Relaxed structures from a DFT study of an adlayer of atomic O on Mo/Si-terminated tetragonal MoSi2(110)

They can include metastable forms and reference structures, such as a clean host or a free molecule. Learned potentials proposed many of the starting structures, and made any amorphous part.

A slab (Mo28O10Si56), relaxed in rev-vdW-DF2 with the first 42 atoms held:
94
Lattice="12.0174 0 0 -6.0044 10.4182 0 0 0 22.5" pbc="T T F"
Si 10.746 0.245 6
Mo 8.155 0.744 6
Si 5.564 1.243 6
Si 3.021 1.733 6
Mo 0.43 2.232 6
Si 9.857 2.732 6
Si 7.314 3.222 6
Mo 4.723 3.721 6
Si 2.132 4.22 6
Si -0.411 4.71 6
Mo -3.002 5.209 6
Si 6.424 5.708 6
Si 3.881 6.198 6
Mo 1.29 6.697 6
Si -1.301 7.197 6
Si -3.844 7.686 6
Mo 5.583 8.186 6
Si 2.992 8.685 6
Si 0.449 9.175 6
Mo -2.142 9.674 6
Si -4.733 10.173 6
Mo 0 0 8.274
Si 9.426 0.499 8.274
Si 6.884 0.989 8.274
Mo 4.293 1.488 8.274
Si 1.702 1.988 8.274
Si -0.841 2.477 8.274
Mo 8.585 2.977 8.274
Si 5.994 3.476 8.274
Si 3.451 3.966 8.274
Mo 0.86 4.465 8.274
Si -1.731 4.964 8.274
Si 7.744 5.454 8.274
Mo 5.153 5.953 8.274
Si 2.562 6.452 8.274
Si 0.019 6.942 8.274
Mo -2.572 7.441 8.274
Si 6.854 7.941 8.274
Si 4.312 8.431 8.274
Mo 1.721 8.93 8.274
Si -0.871 9.429 8.274
Si -3.413 9.919 8.274
Si 10.723 0.28 10.517
Mo 8.148 0.765 10.506
Si 5.57 1.269 10.53
Si 9.872 2.744 10.541
Si 7.324 3.245 10.52
Mo 4.714 3.74 10.503
Si 2.128 4.235 10.523
Si -0.399 4.719 10.523
Si 3.861 6.214 10.523
Mo 1.301 6.725 10.486
Si -1.256 7.219 10.501
Si 2.987 8.693 10.535
Si 0.447 9.201 10.537
Si 3.022 1.741 10.588
Mo 0.439 2.243 10.561
Mo -2.996 5.228 10.56
Si 6.433 5.703 10.602
Si -3.828 7.684 10.606
Mo -2.171 9.701 10.627
Si -4.743 10.187 10.611
Mo 5.624 8.183 10.661
Mo 4.385 1.491 12.691
Mo 8.587 2.873 12.673
Mo 0.848 4.411 12.667
Mo 5.018 5.792 12.667
Mo -2.424 7.28 12.664
Mo 1.694 8.83 12.683
Mo 5.827 10.355 12.695
Si 9.398 0.342 12.783
Si 6.885 0.865 12.817
Si -0.897 2.352 12.838
Si 6.038 3.402 12.752
Si 3.411 3.884 12.779
Si -1.669 4.834 12.818
Si 2.547 6.302 12.806
Si 0.001 6.814 12.765
Si 1.735 2.005 12.937
Si 4.183 8.312 12.862
Si -0.802 9.284 12.852
Si 7.838 5.23 13.002
Si 6.671 7.876 13.108
Si -3.224 9.912 13.09
O -3.885 8.482 13.74
O 1.594 0.502 13.803
O 6.797 6.337 13.828
O 8.276 1.14 13.965
O 0.474 2.751 13.96
O 4.799 3.963 13.97
O -2.759 5.617 14.018
O 1.345 7.071 13.956
O 5.488 8.666 14.071
O -1.826 10.146 14.056

A slab (Mo28O10Si56), relaxed in rev-vdW-DF2 with the first 42 atoms held:
94
Lattice="12.0174 0 0 -6.0044 10.4182 0 0 0 22.5" pbc="T T F"
Si 10.746 0.245 6
Mo 8.155 0.744 6
Si 5.564 1.243 6
Si 3.021 1.733 6
Mo 0.43 2.232 6
Si 9.857 2.732 6
Si 7.314 3.222 6
Mo 4.723 3.721 6
Si 2.132 4.22 6
Si -0.411 4.71 6
Mo -3.002 5.209 6
Si 6.424 5.708 6
Si 3.881 6.198 6
Mo 1.29 6.697 6
Si -1.301 7.197 6
Si -3.844 7.686 6
Mo 5.583 8.186 6
Si 2.992 8.685 6
Si 0.449 9.175 6
Mo -2.142 9.674 6
Si -4.733 10.173 6
Mo 0 0 8.274
Si 9.426 0.499 8.274
Si 6.884 0.989 8.274
Mo 4.293 1.488 8.274
Si 1.702 1.988 8.274
Si -0.841 2.477 8.274
Mo 8.585 2.977 8.274
Si 5.994 3.476 8.274
Si 3.451 3.966 8.274
Mo 0.86 4.465 8.274
Si -1.731 4.964 8.274
Si 7.744 5.454 8.274
Mo 5.153 5.953 8.274
Si 2.562 6.452 8.274
Si 0.019 6.942 8.274
Mo -2.572 7.441 8.274
Si 6.854 7.941 8.274
Si 4.312 8.431 8.274
Mo 1.721 8.93 8.274
Si -0.871 9.429 8.274
Si -3.413 9.919 8.274
Mo 8.146 0.754 10.449
Si 10.725 0.263 10.516
Si 5.576 1.232 10.529
Si 3.016 1.732 10.543
Mo 0.445 2.239 10.508
Si 9.866 2.718 10.548
Si 7.332 3.199 10.513
Mo 4.74 3.744 10.495
Si 2.129 4.228 10.527
Si -0.392 4.686 10.524
Mo 9.029 5.18 10.518
Si 6.441 5.7 10.538
Si -3.881 7.679 10.534
Si 3.851 6.214 10.591
Mo 1.291 6.716 10.58
Si -1.26 7.185 10.551
Si 2.983 8.69 10.58
Si 0.436 9.181 10.586
Si -4.732 10.191 10.645
Mo 5.593 8.2 10.707
Mo -2.162 9.655 10.67
Mo 4.345 1.588 12.604
Mo 5.135 5.734 12.645
Mo -2.611 7.259 12.586
Mo 11.86 0.044 12.695
Si 9.402 0.493 12.691
Mo 8.595 2.928 12.709
Si 6.1 3.447 12.742
Si 3.413 3.965 12.746
Mo 0.843 4.385 12.696
Mo 1.736 9.015 12.715
Si 6.918 1.007 12.757
Si 1.78 2.097 12.83
Si -0.861 2.479 12.77
Si -1.631 4.946 12.765
Si 7.717 5.383 12.89
Si -0.006 6.813 13.035
Si 4.189 8.42 13.041
Si 2.472 6.326 13.066
Si 6.751 7.891 13.141
Si -0.763 9.497 13.051
Si -3.277 10.134 13.175
O -3.852 8.64 13.745
O -1.063 7.944 13.834
O 1.508 0.727 13.908
O 4.781 3.75 13.942
O 3.866 6.897 13.908
O 9.075 4.833 13.957
O 6.76 6.396 13.988
O 1.361 7.301 14.034
O 5.581 8.78 14.063
O -1.859 10.335 14.123

A slab (Mo28O10Si56), relaxed in rev-vdW-DF2 with the first 42 atoms held:
94
Lattice="12.0174 0 0 -6.0044 10.4182 0 0 0 22.5" pbc="T T F"
Si 10.746 0.245 6
Mo 8.155 0.744 6
Si 5.564 1.243 6
Si 3.021 1.733 6
Mo 0.43 2.232 6
Si 9.857 2.732 6
Si 7.314 3.222 6
Mo 4.723 3.721 6
Si 2.132 4.22 6
Si -0.411 4.71 6
Mo -3.002 5.209 6
Si 6.424 5.708 6
Si 3.881 6.198 6
Mo 1.29 6.697 6
Si -1.301 7.197 6
Si -3.844 7.686 6
Mo 5.583 8.186 6
Si 2.992 8.685 6
Si 0.449 9.175 6
Mo -2.142 9.674 6
Si -4.733 10.173 6
Mo 0 0 8.274
Si 9.426 0.499 8.274
Si 6.884 0.989 8.274
Mo 4.293 1.488 8.274
Si 1.702 1.988 8.274
Si -0.841 2.477 8.274
Mo 8.585 2.977 8.274
Si 5.994 3.476 8.274
Si 3.451 3.966 8.274
Mo 0.86 4.465 8.274
Si -1.731 4.964 8.274
Si 7.744 5.454 8.274
Mo 5.153 5.953 8.274
Si 2.562 6.452 8.274
Si 0.019 6.942 8.274
Mo -2.572 7.441 8.274
Si 6.854 7.941 8.274
Si 4.312 8.431 8.274
Mo 1.721 8.93 8.274
Si -0.871 9.429 8.274
Si -3.413 9.919 8.274
Si 10.724 0.28 10.501
Mo 8.148 0.776 10.501
Si 5.579 1.261 10.524
Mo 0.443 2.219 10.514
Si 9.87 2.742 10.547
Si 7.33 3.251 10.515
Mo 4.721 3.75 10.5
Si 2.133 4.21 10.53
Si -0.39 4.689 10.513
Mo -2.991 5.218 10.509
Si 3.868 6.216 10.534
Si 2.99 8.702 10.524
Si 3.033 1.728 10.574
Si 6.422 5.723 10.583
Mo 1.289 6.703 10.563
Si -1.262 7.182 10.557
Si -3.882 7.693 10.593
Mo 5.586 8.205 10.578
Si 0.447 9.17 10.593
Si -4.737 10.168 10.624
Mo -2.154 9.677 10.709
Mo -2.582 7.205 12.619
Mo 4.397 1.542 12.661
Mo 8.587 2.952 12.677
Si 6.06 3.438 12.744
Mo 0.848 4.326 12.68
Si -1.623 4.896 12.742
Mo 5.068 5.815 12.698
Mo 1.795 8.873 12.688
Mo 5.849 10.378 12.687
Si 9.437 0.431 12.758
Si 6.926 0.914 12.806
Si 1.819 2.058 12.811
Si -0.871 2.398 12.776
Si 3.439 3.936 12.791
Si 4.292 8.323 12.818
Si 2.603 6.301 12.855
Si 7.798 5.357 12.973
Si 0.118 6.734 13.042
Si -0.744 9.399 13.001
Si 6.844 7.779 13.161
Si -3.246 9.997 13.163
O 1.557 0.659 13.822
O -0.925 7.862 13.835
O -3.838 8.574 13.867
O 8.282 1.131 13.969
O 4.82 3.947 13.976
O -2.769 5.332 14.025
O 6.725 6.288 14.026
O 1.561 7.165 14.018
O 5.606 8.663 14.009
O -1.832 10.25 14.094

A slab (Mo28O10Si56), relaxed in rev-vdW-DF2 with the first 42 atoms held:
94
Lattice="12.0174 0 0 -6.0044 10.4182 0 0 0 22.5" pbc="T T F"
Si 10.746 0.245 6
Mo 8.155 0.744 6
Si 5.564 1.243 6
Si 3.021 1.733 6
Mo 0.43 2.232 6
Si 9.857 2.732 6
Si 7.314 3.222 6
Mo 4.723 3.721 6
Si 2.132 4.22 6
Si -0.411 4.71 6
Mo -3.002 5.209 6
Si 6.424 5.708 6
Si 3.881 6.198 6
Mo 1.29 6.697 6
Si -1.301 7.197 6
Si -3.844 7.686 6
Mo 5.583 8.186 6
Si 2.992 8.685 6
Si 0.449 9.175 6
Mo -2.142 9.674 6
Si -4.733 10.173 6
Mo 0 0 8.274
Si 9.426 0.499 8.274
Si 6.884 0.989 8.274
Mo 4.293 1.488 8.274
Si 1.702 1.988 8.274
Si -0.841 2.477 8.274
Mo 8.585 2.977 8.274
Si 5.994 3.476 8.274
Si 3.451 3.966 8.274
Mo 0.86 4.465 8.274
Si -1.731 4.964 8.274
Si 7.744 5.454 8.274
Mo 5.153 5.953 8.274
Si 2.562 6.452 8.274
Si 0.019 6.942 8.274
Mo -2.572 7.441 8.274
Si 6.854 7.941 8.274
Si 4.312 8.431 8.274
Mo 1.721 8.93 8.274
Si -0.871 9.429 8.274
Si -3.413 9.919 8.274
Si 10.729 0.267 10.503
Mo 8.14 0.765 10.469
Si 5.576 1.252 10.543
Si 9.87 2.73 10.536
Si 7.328 3.235 10.512
Mo 4.717 3.746 10.494
Si 2.14 4.234 10.523
Si -0.391 4.715 10.535
Mo -2.988 5.198 10.545
Si 3.888 6.217 10.526
Mo 1.292 6.736 10.537
Si -1.277 7.198 10.543
Mo 5.561 8.197 10.495
Si 2.997 8.711 10.514
Si 3.021 1.731 10.582
Mo 0.448 2.24 10.559
Si 6.426 5.718 10.608
Si -3.91 7.686 10.615
Si 0.449 9.18 10.6
Si -4.742 10.152 10.602
Mo -2.166 9.674 10.712
Mo -2.581 7.192 12.636
Si 9.442 0.427 12.711
Mo 4.374 1.544 12.67
Mo 8.588 2.865 12.68
Si 6.073 3.396 12.709
Mo 0.894 4.426 12.678
Mo 5.093 5.802 12.73
Mo 1.843 8.916 12.704
Mo 5.88 10.33 12.672
Si 6.943 0.935 12.788
Si -0.854 2.356 12.818
Si 3.434 3.901 12.764
Si 2.637 6.335 12.789
Si 4.362 8.294 12.769
Si 1.772 1.992 12.943
Si -1.614 4.842 12.859
Si 0.139 6.787 12.918
Si -0.658 9.465 12.99
Si -3.166 9.846 13.186
Si 7.934 5.25 13.254
Si 6.953 7.633 13.274
O -0.877 7.893 13.749
O 1.622 0.466 13.778
O 4.864 3.893 13.95
O 0.509 2.733 13.956
O 1.565 7.118 13.977
O -3.751 8.471 14.001
O 5.718 8.627 13.961
O -1.78 10.245 14.1
O -2.607 5.594 14.15
O 6.737 6.165 14.161

A slab (Mo28O14Si56), relaxed in rev-vdW-DF2 with the first 42 atoms held:
98
Lattice="12.0174 0 0 -6.0044 10.4182 0 0 0 22.5" pbc="T T F"
Si 10.746 0.245 6
Mo 8.155 0.744 6
Si 5.564 1.243 6
Si 3.021 1.733 6
Mo 0.43 2.232 6
Si 9.857 2.732 6
Si 7.314 3.222 6
Mo 4.723 3.721 6
Si 2.132 4.22 6
Si -0.411 4.71 6
Mo -3.002 5.209 6
Si 6.424 5.708 6
Si 3.881 6.198 6
Mo 1.29 6.697 6
Si -1.301 7.197 6
Si -3.844 7.686 6
Mo 5.583 8.186 6
Si 2.992 8.685 6
Si 0.449 9.175 6
Mo -2.142 9.674 6
Si -4.733 10.173 6
Mo 0 0 8.274
Si 9.426 0.499 8.274
Si 6.884 0.989 8.274
Mo 4.293 1.488 8.274
Si 1.702 1.988 8.274
Si -0.841 2.477 8.274
Mo 8.585 2.977 8.274
Si 5.994 3.476 8.274
Si 3.451 3.966 8.274
Mo 0.86 4.465 8.274
Si -1.731 4.964 8.274
Si 7.744 5.454 8.274
Mo 5.153 5.953 8.274
Si 2.562 6.452 8.274
Si 0.019 6.942 8.274
Mo -2.572 7.441 8.274
Si 6.854 7.941 8.274
Si 4.312 8.431 8.274
Mo 1.721 8.93 8.274
Si -0.871 9.429 8.274
Si -3.413 9.919 8.274
Mo 1.293 6.699 10.431
Mo -2.126 9.663 10.433
Si 10.732 0.212 10.542
Si 2.981 1.705 10.544
Si 9.895 2.736 10.524
Si 7.298 3.241 10.543
Si -0.406 4.738 10.507
Si 3.86 6.22 10.489
Si -1.294 7.222 10.472
Mo 5.602 8.196 10.525
Si 0.424 9.155 10.537
Si 5.582 1.189 10.569
Si 2.131 4.206 10.585
Mo 8.983 5.24 10.597
Si 6.421 5.742 10.594
Si -3.846 7.729 10.627
Si 3.003 8.672 10.556
Si -4.698 10.167 10.569
Mo 8.169 0.731 10.738
Mo 0.442 2.256 10.653
Mo 4.747 3.721 10.695
Mo 4.198 1.228 12.604
Mo 8.607 2.849 12.59
Mo 4.998 6.005 12.641
Si -0.048 6.888 12.635
Mo 5.965 10.274 12.634
Mo 0.8 4.569 12.669
Si 2.551 6.4 12.659
Mo -2.447 7.388 12.657
Mo 1.626 8.675 12.658
Si -1.687 4.924 12.787
Si -0.954 9.357 12.837
Si -0.953 2.553 12.948
Si 4.27 8.399 12.877
Si 3.294 4.095 12.967
Si 7.93 5.416 13.022
Si 5.724 3.511 13.123
Si 6.876 8.058 13.131
Si -3.507 10.009 13.115
Si 9.322 0.448 13.151
Si 6.748 0.83 13.174
Si 1.496 2.034 13.222
O 7.23 4.033 13.701
O 6.81 6.465 13.718
O 10.726 1.085 13.85
O 2.977 2.583 13.799
O 5.746 2.016 13.892
O 3.195 9.345 13.919
O -2.718 5.639 14.04
O -3.699 8.533 13.984
O 0.373 9.784 13.991
O 1.415 0.567 14.079
O 8.143 1.299 14.066
O 0.343 2.946 14.085
O 4.646 4.401 14.086
O 5.564 8.617 14.074

A slab (Mo28O14Si56), relaxed in rev-vdW-DF2 with the first 42 atoms held:
98
Lattice="12.0174 0 0 -6.0044 10.4182 0 0 0 22.5" pbc="T T F"
Si 10.746 0.245 6
Mo 8.155 0.744 6
Si 5.564 1.243 6
Si 3.021 1.733 6
Mo 0.43 2.232 6
Si 9.857 2.732 6
Si 7.314 3.222 6
Mo 4.723 3.721 6
Si 2.132 4.22 6
Si -0.411 4.71 6
Mo -3.002 5.209 6
Si 6.424 5.708 6
Si 3.881 6.198 6
Mo 1.29 6.697 6
Si -1.301 7.197 6
Si -3.844 7.686 6
Mo 5.583 8.186 6
Si 2.992 8.685 6
Si 0.449 9.175 6
Mo -2.142 9.674 6
Si -4.733 10.173 6
Mo 0 0 8.274
Si 9.426 0.499 8.274
Si 6.884 0.989 8.274
Mo 4.293 1.488 8.274
Si 1.702 1.988 8.274
Si -0.841 2.477 8.274
Mo 8.585 2.977 8.274
Si 5.994 3.476 8.274
Si 3.451 3.966 8.274
Mo 0.86 4.465 8.274
Si -1.731 4.964 8.274
Si 7.744 5.454 8.274
Mo 5.153 5.953 8.274
Si 2.562 6.452 8.274
Si 0.019 6.942 8.274
Mo -2.572 7.441 8.274
Si 6.854 7.941 8.274
Si 4.312 8.431 8.274
Mo 1.721 8.93 8.274
Si -0.871 9.429 8.274
Si -3.413 9.919 8.274
Si 10.738 0.262 10.542
Si 5.593 1.246 10.536
Si 9.859 2.732 10.549
Si -0.401 4.745 10.487
Mo 8.996 5.208 10.486
Si 6.411 5.758 10.501
Mo 1.308 6.687 10.518
Si -1.262 7.188 10.537
Si -3.862 7.704 10.53
Mo 5.562 8.217 10.471
Si 2.985 8.683 10.474
Si 0.441 9.146 10.538
Mo 8.162 0.776 10.554
Si 3.012 1.715 10.644
Mo 0.445 2.237 10.646
Si 7.301 3.227 10.551
Si 2.138 4.221 10.6
Si 3.877 6.199 10.579
Mo -2.133 9.66 10.648
Si -4.727 10.142 10.62
Mo 4.703 3.747 10.665
Mo -2.591 7.237 12.6
Mo 1.756 8.863 12.595
Mo 4.374 1.371 12.658
Mo 8.604 3.07 12.658
Mo 0.77 4.481 12.674
Si -1.671 4.935 12.692
Si 7.717 5.48 12.738
Mo 5.248 6.053 12.672
Si 4.266 8.407 12.702
Mo 5.924 10.254 12.687
Si 9.4 0.332 12.801
Si 6.898 0.79 12.805
Si -0.835 2.66 12.801
Si 6.116 3.674 12.819
Si 6.911 7.934 12.837
Si 2.663 6.519 12.918
Si 0.117 6.851 12.934
Si -0.761 9.397 12.96
Si 1.633 1.951 13.123
Si 3.675 3.976 13.139
Si -3.272 9.895 13.232
O 10.14 1.636 13.681
O 6.628 2.268 13.673
O 2.524 5.021 13.799
O -0.954 7.866 13.819
O 3.037 2.58 13.856
O -2.983 5.191 13.937
O -3.816 8.428 13.929
O 8.095 0.201 13.962
O 1.539 0.467 13.951
O 0.443 2.78 14.032
O 1.481 7.228 14.009
O 5.53 8.293 13.959
O 5.049 4.269 14.089
O -1.845 10.175 14.131

A slab (Mo28O14Si56), relaxed in rev-vdW-DF2 with the first 42 atoms held:
98
Lattice="12.0174 0 0 -6.0044 10.4182 0 0 0 22.5" pbc="T T F"
Si 10.746 0.245 6
Mo 8.155 0.744 6
Si 5.564 1.243 6
Si 3.021 1.733 6
Mo 0.43 2.232 6
Si 9.857 2.732 6
Si 7.314 3.222 6
Mo 4.723 3.721 6
Si 2.132 4.22 6
Si -0.411 4.71 6
Mo -3.002 5.209 6
Si 6.424 5.708 6
Si 3.881 6.198 6
Mo 1.29 6.697 6
Si -1.301 7.197 6
Si -3.844 7.686 6
Mo 5.583 8.186 6
Si 2.992 8.685 6
Si 0.449 9.175 6
Mo -2.142 9.674 6
Si -4.733 10.173 6
Mo 0 0 8.274
Si 9.426 0.499 8.274
Si 6.884 0.989 8.274
Mo 4.293 1.488 8.274
Si 1.702 1.988 8.274
Si -0.841 2.477 8.274
Mo 8.585 2.977 8.274
Si 5.994 3.476 8.274
Si 3.451 3.966 8.274
Mo 0.86 4.465 8.274
Si -1.731 4.964 8.274
Si 7.744 5.454 8.274
Mo 5.153 5.953 8.274
Si 2.562 6.452 8.274
Si 0.019 6.942 8.274
Mo -2.572 7.441 8.274
Si 6.854 7.941 8.274
Si 4.312 8.431 8.274
Mo 1.721 8.93 8.274
Si -0.871 9.429 8.274
Si -3.413 9.919 8.274
Si 10.754 0.261 10.506
Mo 8.17 0.794 10.505
Si 5.612 1.266 10.506
Si 9.863 2.735 10.537
Si 7.294 3.262 10.535
Si -0.399 4.754 10.48
Mo 9.011 5.197 10.492
Si 3.865 6.217 10.542
Mo 5.558 8.191 10.47
Si 3.006 8.707 10.503
Si 3.031 1.73 10.604
Mo 0.453 2.23 10.649
Mo 4.669 3.76 10.568
Si 2.129 4.228 10.582
Si 6.421 5.737 10.56
Mo 1.294 6.742 10.556
Si -1.28 7.204 10.551
Si -3.891 7.678 10.589
Si 0.452 9.175 10.574
Si -4.708 10.116 10.586
Mo -2.137 9.675 10.663
Mo 4.453 1.43 12.642
Mo -2.591 7.227 12.639
Mo 5.966 10.24 12.62
Si 9.517 0.205 12.665
Mo 8.586 3.023 12.686
Mo 0.777 4.451 12.661
Si -1.637 4.918 12.708
Mo 5.171 5.87 12.683
Mo 1.816 8.943 12.686
Si 6.876 0.796 12.792
Si -0.881 2.585 12.796
Si 4.374 8.293 12.813
Si 6.106 3.278 12.876
Si 2.664 6.469 12.865
Si 0.102 6.798 12.944
Si 7.837 5.41 12.985
Si -0.709 9.431 12.961
Si 1.561 2.011 13.067
Si 3.647 3.966 13.055
Si -3.242 9.751 13.147
Si 6.913 7.822 13.286
O 9.948 1.599 13.637
O 1.652 0.467 13.742
O 3.007 2.555 13.777
O 2.526 5.015 13.824
O -0.91 7.901 13.787
O 7.104 2.109 13.93
O 1.509 7.255 13.942
O 5.112 4.137 14.022
O -2.725 5.397 14.025
O -1.86 10.234 14.038
O 0.352 2.705 14.054
O 6.744 6.272 14.065
O -3.74 8.441 14.114
O 5.603 8.645 14.072

A slab (Mo28O14Si56), relaxed in rev-vdW-DF2 with the first 42 atoms held:
98
Lattice="12.0174 0 0 -6.0044 10.4182 0 0 0 22.5" pbc="T T F"
Si 10.746 0.245 6
Mo 8.155 0.744 6
Si 5.564 1.243 6
Si 3.021 1.733 6
Mo 0.43 2.232 6
Si 9.857 2.732 6
Si 7.314 3.222 6
Mo 4.723 3.721 6
Si 2.132 4.22 6
Si -0.411 4.71 6
Mo -3.002 5.209 6
Si 6.424 5.708 6
Si 3.881 6.198 6
Mo 1.29 6.697 6
Si -1.301 7.197 6
Si -3.844 7.686 6
Mo 5.583 8.186 6
Si 2.992 8.685 6
Si 0.449 9.175 6
Mo -2.142 9.674 6
Si -4.733 10.173 6
Mo 0 0 8.274
Si 9.426 0.499 8.274
Si 6.884 0.989 8.274
Mo 4.293 1.488 8.274
Si 1.702 1.988 8.274
Si -0.841 2.477 8.274
Mo 8.585 2.977 8.274
Si 5.994 3.476 8.274
Si 3.451 3.966 8.274
Mo 0.86 4.465 8.274
Si -1.731 4.964 8.274
Si 7.744 5.454 8.274
Mo 5.153 5.953 8.274
Si 2.562 6.452 8.274
Si 0.019 6.942 8.274
Mo -2.572 7.441 8.274
Si 6.854 7.941 8.274
Si 4.312 8.431 8.274
Mo 1.721 8.93 8.274
Si -0.871 9.429 8.274
Si -3.413 9.919 8.274
Mo 5.546 8.205 10.45
Si 10.737 0.269 10.497
Mo 8.155 0.783 10.51
Si 5.636 1.257 10.499
Si 3.003 1.733 10.546
Si 9.866 2.751 10.513
Si -0.417 4.736 10.474
Mo -3.004 5.218 10.486
Si 3.878 6.207 10.549
Si -1.276 7.183 10.541
Si 3.011 8.705 10.497
Mo 0.472 2.233 10.608
Si 7.314 3.251 10.578
Mo 4.691 3.731 10.649
Si 2.143 4.225 10.566
Si 6.428 5.737 10.578
Mo 1.298 6.714 10.563
Si -3.923 7.686 10.607
Si 0.468 9.161 10.58
Si -4.758 10.12 10.583
Mo -2.161 9.666 10.712
Mo 4.37 1.267 12.549
Mo 0.744 4.354 12.633
Mo -2.595 7.188 12.619
Mo 8.664 2.896 12.664
Si -1.652 4.826 12.745
Mo 5.2 5.899 12.701
Mo 1.844 8.867 12.658
Mo 5.9 10.302 12.666
Si 9.496 0.345 12.755
Si -0.893 2.338 12.815
Si 4.403 8.313 12.755
Si 2.711 6.437 12.877
Si 0.134 6.714 12.939
Si 7.013 0.82 12.952
Si 6.153 3.393 12.978
Si -0.634 9.386 12.972
Si 1.609 1.937 13.056
Si 3.648 3.922 13.063
Si 7.891 5.29 13.132
Si -3.161 9.783 13.226
Si 6.969 7.655 13.347
O -0.884 7.831 13.732
O 1.621 0.408 13.801
O 5.992 1.905 13.845
O 3.041 2.51 13.771
O 2.479 4.952 13.761
O 1.53 7.202 13.936
O 8.459 1.135 13.972
O 0.396 2.698 14.022
O 5.024 4.208 14.044
O 5.716 8.63 14.006
O -2.645 5.493 14.068
O -3.724 8.433 14.082
O -1.754 10.147 14.106
O 6.784 6.181 14.194

A slab (Mo28O17Si56), relaxed in rev-vdW-DF2 with the first 42 atoms held:
101
Lattice="12.0174 0 0 -6.0044 10.4182 0 0 0 22.5" pbc="T T F"
Si 10.746 0.245 6
Mo 8.155 0.744 6
Si 5.564 1.243 6
Si 3.021 1.733 6
Mo 0.43 2.232 6
Si 9.857 2.732 6
Si 7.314 3.222 6
Mo 4.723 3.721 6
Si 2.132 4.22 6
Si -0.411 4.71 6
Mo -3.002 5.209 6
Si 6.424 5.708 6
Si 3.881 6.198 6
Mo 1.29 6.697 6
Si -1.301 7.197 6
Si -3.844 7.686 6
Mo 5.583 8.186 6
Si 2.992 8.685 6
Si 0.449 9.175 6
Mo -2.142 9.674 6
Si -4.733 10.173 6
Mo 0 0 8.274
Si 9.426 0.499 8.274
Si 6.884 0.989 8.274
Mo 4.293 1.488 8.274
Si 1.702 1.988 8.274
Si -0.841 2.477 8.274
Mo 8.585 2.977 8.274
Si 5.994 3.476 8.274
Si 3.451 3.966 8.274
Mo 0.86 4.465 8.274
Si -1.731 4.964 8.274
Si 7.744 5.454 8.274
Mo 5.153 5.953 8.274
Si 2.562 6.452 8.274
Si 0.019 6.942 8.274
Mo -2.572 7.441 8.274
Si 6.854 7.941 8.274
Si 4.312 8.431 8.274
Mo 1.721 8.93 8.274
Si -0.871 9.429 8.274
Si -3.413 9.919 8.274
Mo 1.295 6.702 10.441
Si 5.634 1.242 10.508
Si 2.973 1.769 10.503
Si 9.922 2.734 10.491
Si 7.313 3.278 10.527
Si -0.4 4.744 10.504
Mo 8.997 5.216 10.549
Si 3.877 6.233 10.47
Si -1.292 7.198 10.53
Mo 5.577 8.195 10.464
Si 3.012 8.683 10.534
Si 10.72 0.209 10.553
Mo 0.46 2.235 10.646
Si 2.132 4.224 10.566
Si 6.424 5.744 10.611
Si -3.894 7.689 10.602
Si 0.421 9.135 10.574
Si -4.719 10.127 10.556
Mo 8.157 0.763 10.738
Mo 4.752 3.72 10.655
Mo -2.142 9.7 10.733
Mo 4.262 1.23 12.485
Mo 8.673 2.836 12.553
Mo 0.813 4.557 12.64
Si 2.602 6.405 12.639
Mo -2.559 7.292 12.646
Mo 1.69 8.688 12.615
Mo 5.972 10.212 12.601
Mo 5.009 5.967 12.659
Si -1.69 4.895 12.761
Si 3.334 4.069 12.899
Si -0.01 6.883 12.857
Si 4.296 8.365 12.927
Si -0.902 2.534 12.962
Si 6.933 0.89 13.11
Si 1.524 2.047 13.105
Si 5.777 3.505 13.054
Si 7.876 5.493 13.08
Si 9.441 0.395 13.174
Si 6.887 7.943 13.209
Si -0.87 9.301 13.218
Si -3.417 9.82 13.199
O 7.284 4.008 13.634
O 3.023 2.55 13.679
O 5.835 1.998 13.771
O 1.527 0.545 13.876
O 10.824 1.069 13.879
O 6.684 6.39 13.909
O 1.441 6.717 13.934
O -2.708 5.561 14.038
O -0.977 7.79 14.017
O 3.217 9.316 13.957
O 0.521 9.913 13.968
O 8.29 1.322 14.061
O 0.419 2.912 14.069
O 4.683 4.328 14.05
O -3.767 8.427 14.112
O 5.598 8.65 14.085
O -2.01 10.23 14.097
